Relaxed structures from a DFT study of CoCp2 adsorbed on bare α-quartz SiO2(0001), closed by siloxane bridges

They can include metastable forms and reference structures, such as a clean host or a free molecule. Learned potentials proposed many of the starting structures, and made any amorphous part.

A slab (C10CoH24O77Si35, net moment 1 μB), relaxed in r2SCAN+rVV10 with the first 56 atoms held:
147
Lattice="12.8783 0 0 -6.4392 11.153 0 0 0 29" pbc="T T F"
O 4.898 0.035 5
H 0.004 0.703 5.009
O 0.299 1.628 5
H 8.283 2.296 5.009
O 8.578 3.221 5
H 3.683 3.89 5.009
O 3.978 4.815 5
H -0.916 5.483 5.009
O -0.621 6.408 5
H 7.363 7.076 5.009
O 7.658 8.001 5
H 2.764 8.669 5.009
O 3.058 9.595 5
H -1.836 10.263 5.009
H 6.634 0.006 5.192
H 2.035 1.599 5.192
H 10.314 3.192 5.192
H 5.714 4.786 5.192
H 1.115 6.379 5.192
H -3.485 7.972 5.192
H 4.794 9.565 5.192
O 7.541 0.274 5.441
O 2.942 1.867 5.441
O -1.658 3.46 5.441
O 6.621 5.053 5.441
O 2.022 6.647 5.441
O -2.578 8.24 5.441
O 5.701 9.833 5.441
Si 4.106 0.968 6.098
Si -0.493 2.562 6.098
Si 7.786 4.155 6.098
Si 3.187 5.748 6.098
Si -1.413 7.341 6.098
Si 6.866 8.935 6.098
Si 2.267 10.528 6.098
O 9.677 0.513 6.697
O 5.077 2.107 6.697
O 0.478 3.7 6.697
O 8.757 5.293 6.697
O 4.157 6.887 6.697
O -0.442 8.48 6.697
O -5.042 10.073 6.697
O -0.869 1.538 7.291
O 7.41 3.131 7.291
O 2.81 4.724 7.291
O -1.789 6.317 7.291
O 6.49 7.911 7.291
O 1.891 9.504 7.291
O -2.709 11.097 7.291
Si 10.744 0.739 7.89
Si 6.144 2.333 7.89
Si 1.545 3.926 7.89
Si -3.054 5.519 7.89
Si 5.224 7.113 7.89
Si 0.625 8.706 7.89
Si -3.974 10.299 7.89
O 6.542 0.88 8.458
O 1.945 2.474 8.458
O 10.223 4.067 8.459
O 5.63 5.661 8.454
O 1.018 7.25 8.451
O -3.575 8.847 8.459
O 4.71 10.44 8.455
O 10.155 1.574 9.135
O 5.556 3.168 9.134
O 0.948 4.758 9.132
O -3.644 6.355 9.134
O 4.634 7.948 9.134
O 0.038 9.541 9.136
O -4.566 11.134 9.133
Si 1.861 1.481 9.719
Si 10.142 3.074 9.721
Si 5.546 4.669 9.715
Si 0.934 6.259 9.713
Si -3.658 7.854 9.72
Si 4.625 9.45 9.718
Si 0.022 11.041 9.721
O 7.703 0.247 10.692
O 0.55 1.587 10.67
O 3.106 1.833 10.688
O 8.83 3.178 10.671
O -1.494 3.431 10.692
O 4.232 4.778 10.66
O 6.787 5.023 10.689
O -0.376 6.364 10.665
O 2.18 6.615 10.678
O 7.908 7.957 10.671
O -2.415 8.21 10.692
O 3.31 9.565 10.662
O 5.867 9.8 10.691
O -1.29 11.144 10.671
Si 7.831 0.316 12.307
Si 0.509 1.434 12.297
Si 3.232 1.912 12.303
Si 8.787 3.024 12.296
Si -1.368 3.505 12.308
Si 4.186 4.621 12.283
Si 6.912 5.097 12.304
Si -0.414 6.215 12.29
Si 2.312 6.691 12.291
Si 7.864 7.806 12.296
Si -2.289 8.286 12.307
Si 3.269 9.402 12.287
Si 5.991 9.879 12.307
Si -1.333 10.993 12.297
O 8.862 1.473 12.712
O 4.267 3.069 12.699
O -0.337 4.664 12.711
O 7.94 6.255 12.712
O 3.35 7.845 12.678
O -1.258 9.442 12.713
O -5.854 11.035 12.709
O 2.836 5.271 12.836
O 3.761 0.497 12.857
O 6.378 0.596 12.939
O -0.838 2.09 12.858
O 1.779 2.197 12.932
O 7.439 3.681 12.856
O 10.056 3.784 12.937
O 5.455 5.378 12.932
O -1.759 6.87 12.857
O 0.86 6.974 12.926
O 6.517 8.461 12.857
O -3.743 8.564 12.937
O 1.918 10.049 12.851
O 4.536 10.16 12.932
H 1.304 4.592 14.91
H 4.588 7.123 14.864
H 2.059 8.053 15.126
H 3.854 3.792 15.263
C 4.069 7.335 15.786
C 1.805 4.452 15.854
C 2.757 7.83 15.918
C 3.148 4.051 16.038
Co 2.942 5.941 16.861
C 1.285 4.757 17.145
C 4.612 7.149 17.11
H 5.602 6.778 17.331
C 2.464 7.885 17.321
H 0.297 5.139 17.351
C 3.42 3.993 17.453
H 1.521 8.19 17.751
H 4.361 3.71 17.899
C 2.261 4.399 18.136
C 3.643 7.551 18.052
H 3.736 7.512 19.126
H 2.147 4.503 19.203

A slab (C10CoH24O77Si35, net moment 1 μB), relaxed in r2SCAN+rVV10 with the first 56 atoms held:
147
Lattice="12.8783 0 0 -6.4392 11.153 0 0 0 29" pbc="T T F"
O 4.898 0.035 5
H 0.004 0.703 5.009
O 0.299 1.628 5
H 8.283 2.296 5.009
O 8.578 3.221 5
H 3.683 3.89 5.009
O 3.978 4.815 5
H -0.916 5.483 5.009
O -0.621 6.408 5
H 7.363 7.076 5.009
O 7.658 8.001 5
H 2.764 8.669 5.009
O 3.058 9.595 5
H -1.836 10.263 5.009
H 6.634 0.006 5.192
H 2.035 1.599 5.192
H 10.314 3.192 5.192
H 5.714 4.786 5.192
H 1.115 6.379 5.192
H -3.485 7.972 5.192
H 4.794 9.565 5.192
O 7.541 0.274 5.441
O 2.942 1.867 5.441
O -1.658 3.46 5.441
O 6.621 5.053 5.441
O 2.022 6.647 5.441
O -2.578 8.24 5.441
O 5.701 9.833 5.441
Si 4.106 0.968 6.098
Si -0.493 2.562 6.098
Si 7.786 4.155 6.098
Si 3.187 5.748 6.098
Si -1.413 7.341 6.098
Si 6.866 8.935 6.098
Si 2.267 10.528 6.098
O 9.677 0.513 6.697
O 5.077 2.107 6.697
O 0.478 3.7 6.697
O 8.757 5.293 6.697
O 4.157 6.887 6.697
O -0.442 8.48 6.697
O -5.042 10.073 6.697
O -0.869 1.538 7.291
O 7.41 3.131 7.291
O 2.81 4.724 7.291
O -1.789 6.317 7.291
O 6.49 7.911 7.291
O 1.891 9.504 7.291
O -2.709 11.097 7.291
Si 10.744 0.739 7.89
Si 6.144 2.333 7.89
Si 1.545 3.926 7.89
Si -3.054 5.519 7.89
Si 5.224 7.113 7.89
Si 0.625 8.706 7.89
Si -3.974 10.299 7.89
O 6.537 0.877 8.451
O 1.946 2.474 8.457
O 10.227 4.067 8.456
O 5.624 5.661 8.458
O 1.025 7.254 8.457
O -3.575 8.847 8.459
O 4.71 10.439 8.451
O 10.154 1.574 9.135
O 5.557 3.168 9.136
O 0.953 4.761 9.133
O -3.643 6.354 9.134
O 4.633 7.947 9.133
O 0.03 9.539 9.132
O -4.564 11.135 9.134
Si 1.863 1.482 9.719
Si 10.143 3.075 9.718
Si 5.543 4.668 9.72
Si 0.941 6.26 9.718
Si -3.656 7.854 9.72
Si 4.625 9.448 9.713
Si 0.016 11.04 9.713
O 7.702 0.246 10.676
O 0.551 1.587 10.668
O 3.106 1.835 10.69
O 8.83 3.189 10.665
O -1.492 3.427 10.691
O 4.23 4.773 10.67
O 6.785 5.025 10.691
O -0.372 6.366 10.667
O 2.185 6.613 10.688
O 7.91 7.957 10.671
O -2.413 8.211 10.691
O 3.312 9.56 10.658
O 5.872 9.8 10.681
O -1.293 11.144 10.667
Si 7.833 0.32 12.289
Si 0.509 1.434 12.292
Si 3.233 1.913 12.305
Si 8.788 3.029 12.29
Si -1.367 3.505 12.306
Si 4.187 4.621 12.295
Si 6.912 5.096 12.307
Si -0.412 6.213 12.292
Si 2.313 6.692 12.303
Si 7.867 7.804 12.296
Si -2.287 8.285 12.306
Si 3.268 9.402 12.282
Si 5.996 9.878 12.296
Si -1.331 10.993 12.292
O 8.869 1.473 12.685
O 4.264 3.069 12.709
O -0.334 4.662 12.706
O 7.943 6.253 12.711
O 3.348 7.851 12.694
O -1.255 9.443 12.711
O -5.854 11.035 12.705
O 1.917 10.054 12.836
O 3.763 0.497 12.857
O 6.382 0.6 12.927
O -0.839 2.087 12.856
O 1.779 2.191 12.935
O 7.439 3.678 12.853
O 10.058 3.786 12.934
O 2.841 5.277 12.855
O 5.458 5.379 12.937
O -1.757 6.87 12.856
O 0.858 6.977 12.93
O 6.52 8.463 12.855
O -3.741 8.564 12.937
O 4.54 10.161 12.92
H 10.399 0.757 14.755
H 1.51 8.609 15.062
H 4.207 8.454 15.182
H 7.76 0.951 15.298
C 9.945 0.829 15.73
C 8.57 0.926 16.01
C 3.525 8.535 16.015
C 2.119 8.596 15.952
Co 2.902 10.329 16.89
C 10.641 0.773 16.988
H 11.711 0.679 17.104
C 1.643 8.758 17.294
C 8.415 0.931 17.442
C 3.915 8.591 17.402
H 0.608 8.87 17.58
H 4.931 8.566 17.765
C 9.7 0.926 18.039
H 7.472 0.979 17.966
C 2.749 8.66 18.192
H 9.914 0.919 19.096
H 2.705 8.734 19.267

A slab (C10CoH24O77Si35, net moment 1 μB), relaxed in r2SCAN+rVV10 with the first 56 atoms held:
147
Lattice="12.8783 0 0 -6.4392 11.153 0 0 0 29" pbc="T T F"
O 4.898 0.035 5
H 0.004 0.703 5.009
O 0.299 1.628 5
H 8.283 2.296 5.009
O 8.578 3.221 5
H 3.683 3.89 5.009
O 3.978 4.815 5
H -0.916 5.483 5.009
O -0.621 6.408 5
H 7.363 7.076 5.009
O 7.658 8.001 5
H 2.764 8.669 5.009
O 3.058 9.595 5
H -1.836 10.263 5.009
H 6.634 0.006 5.192
H 2.035 1.599 5.192
H 10.314 3.192 5.192
H 5.714 4.786 5.192
H 1.115 6.379 5.192
H -3.485 7.972 5.192
H 4.794 9.565 5.192
O 7.541 0.274 5.441
O 2.942 1.867 5.441
O -1.658 3.46 5.441
O 6.621 5.053 5.441
O 2.022 6.647 5.441
O -2.578 8.24 5.441
O 5.701 9.833 5.441
Si 4.106 0.968 6.098
Si -0.493 2.562 6.098
Si 7.786 4.155 6.098
Si 3.187 5.748 6.098
Si -1.413 7.341 6.098
Si 6.866 8.935 6.098
Si 2.267 10.528 6.098
O 9.677 0.513 6.697
O 5.077 2.107 6.697
O 0.478 3.7 6.697
O 8.757 5.293 6.697
O 4.157 6.887 6.697
O -0.442 8.48 6.697
O -5.042 10.073 6.697
O -0.869 1.538 7.291
O 7.41 3.131 7.291
O 2.81 4.724 7.291
O -1.789 6.317 7.291
O 6.49 7.911 7.291
O 1.891 9.504 7.291
O -2.709 11.097 7.291
Si 10.744 0.739 7.89
Si 6.144 2.333 7.89
Si 1.545 3.926 7.89
Si -3.054 5.519 7.89
Si 5.224 7.113 7.89
Si 0.625 8.706 7.89
Si -3.974 10.299 7.89
O 6.55 0.88 8.451
O 1.939 2.471 8.454
O 10.225 4.068 8.458
O 5.622 5.661 8.459
O 1.026 7.254 8.458
O -3.579 8.844 8.453
O 4.705 10.441 8.46
O 10.152 1.575 9.133
O 5.556 3.167 9.135
O 0.957 4.761 9.135
O -3.65 6.352 9.132
O 4.634 7.949 9.134
O 0.036 9.541 9.134
O -4.56 11.133 9.136
Si 1.86 1.482 9.719
Si 10.141 3.074 9.719
Si 5.541 4.668 9.721
Si 0.944 6.261 9.719
Si -3.663 7.853 9.715
Si 4.621 9.448 9.721
Si 0.026 11.043 9.713
O 5.15 0 10.655
O 7.707 0.244 10.686
O 0.549 1.58 10.671
O 3.103 1.852 10.684
O 8.829 3.18 10.669
O -1.494 3.428 10.69
O 4.23 4.771 10.672
O 6.785 5.024 10.691
O -0.37 6.365 10.667
O 2.186 6.616 10.691
O 7.905 7.959 10.668
O -2.418 8.207 10.681
O 3.309 9.553 10.671
O 5.864 9.802 10.694
Si 7.829 0.321 12.301
Si 0.507 1.432 12.297
Si 3.229 1.915 12.301
Si 8.786 3.028 12.294
Si -1.367 3.504 12.306
Si 4.186 4.618 12.298
Si 6.911 5.099 12.306
Si -0.413 6.212 12.292
Si 2.31 6.69 12.308
Si 7.866 7.807 12.293
Si -2.288 8.284 12.295
Si 3.265 9.399 12.296
Si 5.99 9.878 12.309
Si -1.335 10.992 12.279
O 8.859 1.476 12.71
O 4.265 3.065 12.712
O -0.336 4.661 12.708
O 7.943 6.256 12.71
O 3.34 7.848 12.712
O -1.251 9.439 12.686
O -5.856 11.033 12.715
O 3.751 0.488 12.827
O -1.764 6.866 12.846
O 6.372 0.599 12.926
O -0.841 2.087 12.856
O 1.777 2.192 12.934
O 7.44 3.683 12.857
O 10.057 3.785 12.935
O 2.839 5.274 12.856
O 5.457 5.378 12.937
O 0.855 6.974 12.932
O 6.521 8.463 12.86
O -3.739 8.567 12.932
O 1.917 10.057 12.855
O 4.535 10.157 12.938
H 0.362 9.218 14.808
H -3.538 10.494 15.01
H 4.957 1.084 15.19
H -1.711 7.58 15.352
C 0.015 8.925 15.786
C -3.083 10.863 15.916
C 4.422 0.625 16.006
C -1.08 8.081 16.071
Co -1.483 9.939 16.905
C 0.499 9.413 17.037
H 1.306 10.119 17.165
C -3.45 10.477 17.256
C 4.745 0.77 17.398
C -1.203 7.961 17.504
H -4.233 9.779 17.512
H 5.542 1.383 17.793
H -1.947 7.374 18.021
C -0.202 8.75 18.097
C 3.798 0.04 18.169
H -0.046 8.902 19.154
H -2.662 11.112 19.244

A slab (C10CoH24O77Si35, net moment 1 μB), relaxed in r2SCAN+rVV10 with the first 56 atoms held:
147
Lattice="12.8783 0 0 -6.4392 11.153 0 0 0 29" pbc="T T F"
O 4.898 0.035 5
H 0.004 0.703 5.009
O 0.299 1.628 5
H 8.283 2.296 5.009
O 8.578 3.221 5
H 3.683 3.89 5.009
O 3.978 4.815 5
H -0.916 5.483 5.009
O -0.621 6.408 5
H 7.363 7.076 5.009
O 7.658 8.001 5
H 2.764 8.669 5.009
O 3.058 9.595 5
H -1.836 10.263 5.009
H 6.634 0.006 5.192
H 2.035 1.599 5.192
H 10.314 3.192 5.192
H 5.714 4.786 5.192
H 1.115 6.379 5.192
H -3.485 7.972 5.192
H 4.794 9.565 5.192
O 7.541 0.274 5.441
O 2.942 1.867 5.441
O -1.658 3.46 5.441
O 6.621 5.053 5.441
O 2.022 6.647 5.441
O -2.578 8.24 5.441
O 5.701 9.833 5.441
Si 4.106 0.968 6.098
Si -0.493 2.562 6.098
Si 7.786 4.155 6.098
Si 3.187 5.748 6.098
Si -1.413 7.341 6.098
Si 6.866 8.935 6.098
Si 2.267 10.528 6.098
O 9.677 0.513 6.697
O 5.077 2.107 6.697
O 0.478 3.7 6.697
O 8.757 5.293 6.697
O 4.157 6.887 6.697
O -0.442 8.48 6.697
O -5.042 10.073 6.697
O -0.869 1.538 7.291
O 7.41 3.131 7.291
O 2.81 4.724 7.291
O -1.789 6.317 7.291
O 6.49 7.911 7.291
O 1.891 9.504 7.291
O -2.709 11.097 7.291
Si 10.744 0.739 7.89
Si 6.144 2.333 7.89
Si 1.545 3.926 7.89
Si -3.054 5.519 7.89
Si 5.224 7.113 7.89
Si 0.625 8.706 7.89
Si -3.974 10.299 7.89
O 6.544 0.882 8.46
O 1.95 2.473 8.451
O 10.219 4.064 8.454
O 5.625 5.661 8.458
O 1.023 7.253 8.46
O -3.573 8.847 8.457
O 4.701 10.438 8.454
O 10.158 1.574 9.136
O 5.552 3.169 9.133
O 0.957 4.76 9.136
O -3.642 6.354 9.134
O 4.628 7.946 9.132
O 0.035 9.542 9.134
O -4.563 11.133 9.134
Si 1.865 1.482 9.713
Si 10.14 3.075 9.719
Si 5.541 4.668 9.719
Si 0.942 6.26 9.721
Si -3.655 7.854 9.719
Si 4.616 9.446 9.716
Si 0.022 11.041 9.721
O 7.704 0.242 10.694
O 0.55 1.593 10.656
O 3.107 1.837 10.686
O 8.828 3.173 10.671
O -1.496 3.444 10.685
O 4.229 4.774 10.669
O 6.785 5.021 10.69
O -0.369 6.363 10.673
O 2.185 6.617 10.691
O 7.908 7.958 10.665
O -2.413 8.209 10.691
O 3.306 9.553 10.669
O 5.861 9.801 10.683
O -1.291 11.146 10.67
Si 7.83 0.318 12.309
Si 0.505 1.431 12.279
Si 3.23 1.914 12.301
Si 8.786 3.025 12.297
Si -1.37 3.507 12.302
Si 4.187 4.621 12.294
Si 6.912 5.096 12.305
Si -0.413 6.211 12.298
Si 2.311 6.692 12.306
Si 7.866 7.804 12.291
Si -2.289 8.283 12.307
Si 3.266 9.4 12.294
Si 5.991 9.877 12.296
Si -1.334 10.992 12.295
O 8.862 1.473 12.714
O 4.26 3.069 12.709
O -0.335 4.658 12.713
O 7.943 6.254 12.707
O 3.343 7.849 12.71
O -1.259 9.441 12.711
O -5.85 11.032 12.688
O -0.848 2.08 12.829
O 6.515 8.458 12.846
O 3.757 0.497 12.854
O 6.375 0.597 12.938
O 1.773 2.192 12.927
O 7.438 3.679 12.855
O 10.056 3.785 12.935
O 2.841 5.277 12.857
O 5.458 5.378 12.935
O -1.761 6.867 12.856
O 0.858 6.97 12.938
O -3.745 8.567 12.93
O 1.921 10.056 12.86
O 4.54 10.159 12.933
H -4.22 10.768 14.794
H 11.21 0.856 14.985
H 0.362 2.625 15.212
H 6.621 9.094 15.356
C -4.554 10.472 15.774
C 11.65 1.22 15.901
C -0.176 2.147 16.016
C 7.248 9.608 16.07
Co 0.378 0.309 16.899
C -4.069 10.972 17.021
H 3.165 0.54 17.141
C 11.278 0.808 17.231
C 0.126 2.284 17.414
H 10.505 0.093 17.468
C 7.136 9.492 17.503
H 0.906 2.906 17.826
H 6.406 8.894 18.027
C -4.75 10.299 18.088
C -0.818 1.528 18.164
H -4.59 10.458 19.142
H 12.028 1.434 19.238

A slab (C10CoH24O77Si35, net moment 1 μB), relaxed in r2SCAN+rVV10 with the first 56 atoms held:
147
Lattice="12.8783 0 0 -6.4392 11.153 0 0 0 29" pbc="T T F"
O 4.898 0.035 5
H 0.004 0.703 5.009
O 0.299 1.628 5
H 8.283 2.296 5.009
O 8.578 3.221 5
H 3.683 3.89 5.009
O 3.978 4.815 5
H -0.916 5.483 5.009
O -0.621 6.408 5
H 7.363 7.076 5.009
O 7.658 8.001 5
H 2.764 8.669 5.009
O 3.058 9.595 5
H -1.836 10.263 5.009
H 6.634 0.006 5.192
H 2.035 1.599 5.192
H 10.314 3.192 5.192
H 5.714 4.786 5.192
H 1.115 6.379 5.192
H -3.485 7.972 5.192
H 4.794 9.565 5.192
O 7.541 0.274 5.441
O 2.942 1.867 5.441
O -1.658 3.46 5.441
O 6.621 5.053 5.441
O 2.022 6.647 5.441
O -2.578 8.24 5.441
O 5.701 9.833 5.441
Si 4.106 0.968 6.098
Si -0.493 2.562 6.098
Si 7.786 4.155 6.098
Si 3.187 5.748 6.098
Si -1.413 7.341 6.098
Si 6.866 8.935 6.098
Si 2.267 10.528 6.098
O 9.677 0.513 6.697
O 5.077 2.107 6.697
O 0.478 3.7 6.697
O 8.757 5.293 6.697
O 4.157 6.887 6.697
O -0.442 8.48 6.697
O -5.042 10.073 6.697
O -0.869 1.538 7.291
O 7.41 3.131 7.291
O 2.81 4.724 7.291
O -1.789 6.317 7.291
O 6.49 7.911 7.291
O 1.891 9.504 7.291
O -2.709 11.097 7.291
Si 10.744 0.739 7.89
Si 6.144 2.333 7.89
Si 1.545 3.926 7.89
Si -3.054 5.519 7.89
Si 5.224 7.113 7.89
Si 0.625 8.706 7.89
Si -3.974 10.299 7.89
O 6.543 0.881 8.46
O 1.95 2.474 8.455
O 10.222 4.066 8.459
O 5.625 5.661 8.458
O 1.024 7.254 8.46
O -3.568 8.847 8.454
O 4.698 10.436 8.45
O 10.157 1.573 9.136
O 5.552 3.168 9.133
O 0.956 4.761 9.135
O -3.642 6.355 9.134
O 4.627 7.945 9.132
O 0.035 9.542 9.134
O -4.564 11.134 9.134
Si 1.865 1.483 9.718
Si 10.142 3.074 9.721
Si 5.54 4.668 9.719
Si 0.943 6.261 9.721
Si -3.651 7.856 9.716
Si 4.614 9.446 9.713
Si 0.022 11.041 9.721
O 7.704 0.244 10.692
O 0.551 1.598 10.662
O 3.108 1.833 10.691
O 8.83 3.177 10.672
O -1.495 3.433 10.692
O 4.229 4.774 10.67
O 6.785 5.02 10.689
O -0.369 6.364 10.672
O 2.186 6.618 10.692
O 7.913 7.965 10.66
O -2.41 8.209 10.69
O 3.304 9.551 10.666
O 5.861 9.803 10.676
O -1.29 11.143 10.672
Si 7.83 0.319 12.307
Si 0.51 1.436 12.287
Si 3.232 1.913 12.307
Si 8.787 3.027 12.297
Si -1.367 3.503 12.308
Si 4.189 4.621 12.296
Si 6.912 5.098 12.304
Si -0.412 6.21 12.297
Si 2.312 6.691 12.307
Si 7.867 7.807 12.283
Si -2.286 8.284 12.305
Si 3.266 9.401 12.291
Si 5.993 9.877 12.289
Si -1.334 10.993 12.297
O 8.861 1.475 12.713
O 4.265 3.069 12.708
O -0.336 4.659 12.712
O 7.949 6.255 12.697
O 3.344 7.851 12.712
O -1.258 9.441 12.714
O -5.848 11.031 12.678
O 6.516 8.458 12.834
O 3.758 0.494 12.858
O 6.376 0.597 12.938
O -0.841 2.082 12.852
O 1.777 2.193 12.932
O 7.44 3.684 12.858
O 10.058 3.783 12.939
O 2.842 5.277 12.858
O 5.459 5.383 12.932
O -1.759 6.868 12.857
O 0.858 6.971 12.938
O -3.743 8.565 12.932
O 1.922 10.057 12.858
O 4.541 10.16 12.926
H 5.134 7.697 14.939
H -4.551 10.377 14.874
H 5.732 11.104 15.13
H 7.705 6.944 15.248
C -5.084 10.56 15.794
C 5.658 7.57 15.873
C 6.438 10.924 15.926
C 6.998 7.173 16.03
Co 6.713 9.085 16.873
C -4.575 10.358 17.116
C 5.115 7.811 17.186
C 6.133 11.028 17.333
C 7.294 7.196 17.436
H 4.107 8.139 17.393
H -3.573 10.035 17.357
H 11.611 0.141 17.744
H 8.253 6.965 17.876
C -5.577 10.737 18.063
C 6.103 7.499 18.151
H -5.482 10.705 19.137
H 6.006 7.59 19.221
